Relaxed structures: Fm-3m Ag(100) on P-4m2 Si3Ge(210) [diamond structure (310)]

6 cells of Ag(100) on 1 of Si3Ge(210), with [011] along [001]; the film is strained by −0.1% and −4.8% in the plane and +3.3% along its normal. The learned potential PET-MAD placed the film on the substrate, for up to three pairs of terminations. DFT then relaxed up to 6 Å on each side of the interface, with the rest of the substrate held and the rest of the film rigid, and the same atoms of each slab alone.

The strained slab of Fm-3m Ag(100) alone (Ag36), relaxed in r2SCAN+rVV10:
36
Lattice="5.496 0 0 0 8.6493 0 0 0 24" pbc="T T F"
Ag 2.549 0.917 6.753
Ag 5.297 0.917 6.753
Ag 2.549 3.8 6.753
Ag 5.297 3.8 6.753
Ag 2.549 6.683 6.753
Ag 5.297 6.683 6.753
Ag 1.176 2.357 8.835
Ag 3.924 2.357 8.835
Ag 1.176 5.241 8.835
Ag 3.924 5.241 8.835
Ag 1.176 8.124 8.835
Ag 3.924 8.124 8.835
Ag 2.551 0.916 10.945
Ag 5.299 0.916 10.945
Ag 2.551 3.799 10.945
Ag 5.299 3.799 10.945
Ag 2.551 6.682 10.945
Ag 5.299 6.682 10.945
Ag 1.181 2.357 13.055
Ag 3.929 2.357 13.055
Ag 1.181 5.24 13.055
Ag 3.929 5.24 13.055
Ag 1.181 8.123 13.055
Ag 3.929 8.123 13.055
Ag 2.548 0.914 15.166
Ag 5.296 0.914 15.166
Ag 2.548 3.797 15.166
Ag 5.296 3.797 15.166
Ag 2.548 6.68 15.166
Ag 5.296 6.68 15.166
Ag 1.173 2.357 17.247
Ag 3.921 2.357 17.247
Ag 1.173 5.24 17.247
Ag 3.921 5.24 17.247
Ag 1.173 8.123 17.247
Ag 3.921 8.123 17.247
